Relaxed structures: P-3m1 MgI2(0001) on I4/mmm La2O2Te(101)

4 cells of MgI2(0001) on 2 of La2O2Te(101), with [11-20] along [010]; the film is strained by −1.0% and −4.8% in the plane and +1.8% along its normal. The learned potential PET-MAD placed the film on the substrate, for up to three pairs of terminations. DFT then relaxed up to 6 Å on each side of the interface, with the rest of the substrate held and the rest of the film rigid, and the same atoms of each slab alone.

The interface (24 I, 20 La, 12 Mg, 20 O and 10 Te atoms), relaxed in r2SCAN+rVV10:
86
Lattice="4.113 0 0 0 13.7021 0 0 0 51.84" pbc="T T F"
La 0 0.404 6.81
La 2.056 7.255 6.81
O 2.056 1.404 6.947
O 0 8.255 6.947
Te 0.001 4.809 7.87
Te 2.057 11.66 7.87
O 0 1.133 8.91
O 2.057 7.984 8.91
La 2.057 2.303 9.162
La 0 9.154 9.162
La 2.056 6.239 10.545
La 0 13.09 10.545
O 2.056 0.578 10.846
O 0 7.429 10.846
Te 0 3.704 11.819
Te 2.057 10.555 11.819
O 2.057 6.821 12.8
O 0 13.672 12.8
La 2.057 1.11 13.158
La 0 7.961 13.158
La 2.057 5.063 14.402
La 0 11.914 14.402
O 0 6.203 14.761
O 2.057 13.055 14.761
Te 0 2.469 15.742
Te 2.057 9.32 15.742
O 2.057 5.586 16.723
O 0 12.437 16.723
La 0 6.726 17.082
La 2.057 13.578 17.082
La 2.057 3.829 18.326
La 0 10.68 18.326
O 0 4.969 18.685
O 2.057 11.82 18.685
Te 0 1.235 19.665
Te 2.057 8.086 19.665
O 2.056 4.365 20.639
O 0 11.196 20.666
La 0 5.55 20.95
La 2.057 12.381 20.963
La 2.056 2.617 22.31
La 0 9.488 22.394
O 4.112 3.784 22.556
O 2.057 10.652 22.627
Te 0 0.127 23.599
Te 2.056 6.957 23.64
O 2.055 3.513 24.532
O 0.001 10.42 24.616
La 4.112 4.507 24.666
La 2.057 11.431 24.726
I 2.085 2.583 27.832
I 2.085 9.416 27.825
I 0.028 12.87 27.806
I 0.029 6.054 27.904
Mg 0.029 10.572 29.511
Mg 2.084 0.311 29.551
Mg 0.027 3.705 29.561
Mg 2.085 7.163 29.614
I 2.085 11.705 31.236
I 0.028 1.412 31.27
I 2.084 4.845 31.285
I 0.028 8.298 31.287
I 2.085 2.529 34.85
I 0.029 5.954 34.85
I 2.085 9.38 34.85
I 0.029 12.805 34.85
Mg 2.085 0.235 36.556
Mg 0.029 3.66 36.556
Mg 2.085 7.086 36.556
Mg 0.029 10.511 36.556
I 0.029 1.369 38.261
I 2.085 4.795 38.261
I 0.029 8.22 38.261
I 2.085 11.646 38.261
I 2.08 2.496 41.791
I 0.024 5.921 41.791
I 2.08 9.347 41.791
I 0.024 12.772 41.791
Mg 2.079 0.201 43.49
Mg 0.022 3.626 43.49
Mg 2.079 7.052 43.49
Mg 0.022 10.477 43.49
I 0.024 1.332 45.185
I 2.08 4.757 45.185
I 0.024 8.183 45.185
I 2.08 11.608 45.185

The strained slab of P-3m1 MgI2(0001) alone (24 I and 12 Mg atoms), relaxed in r2SCAN+rVV10:
36
Lattice="4.113 0 0 0 13.7021 0 0 0 30.72" pbc="T T F"
I 2.088 2.617 6.731
I 0.031 6.042 6.731
I 2.085 9.467 6.73
I 0.03 12.893 6.73
Mg 2.087 0.324 8.429
Mg 0.032 3.75 8.43
Mg 2.088 7.176 8.429
Mg 0.029 10.6 8.429
I 0.03 1.452 10.129
I 2.088 4.879 10.129
I 0.032 8.302 10.128
I 2.085 11.728 10.129
I 2.09 2.557 13.655
I 0.034 5.982 13.655
I 2.09 9.408 13.655
I 0.034 12.833 13.655
Mg 2.09 0.263 15.361
Mg 0.034 3.688 15.361
Mg 2.09 7.114 15.361
Mg 0.034 10.539 15.361
I 0.034 1.397 17.065
I 2.09 4.823 17.065
I 0.034 8.248 17.065
I 2.09 11.674 17.065
I 2.085 2.524 20.596
I 0.029 5.949 20.596
I 2.085 9.375 20.596
I 0.029 12.8 20.596
Mg 2.084 0.228 22.294
Mg 0.028 3.654 22.294
Mg 2.084 7.079 22.294
Mg 0.028 10.505 22.294
I 0.029 1.359 23.99
I 2.085 4.785 23.99
I 0.029 8.211 23.99
I 2.085 11.636 23.99
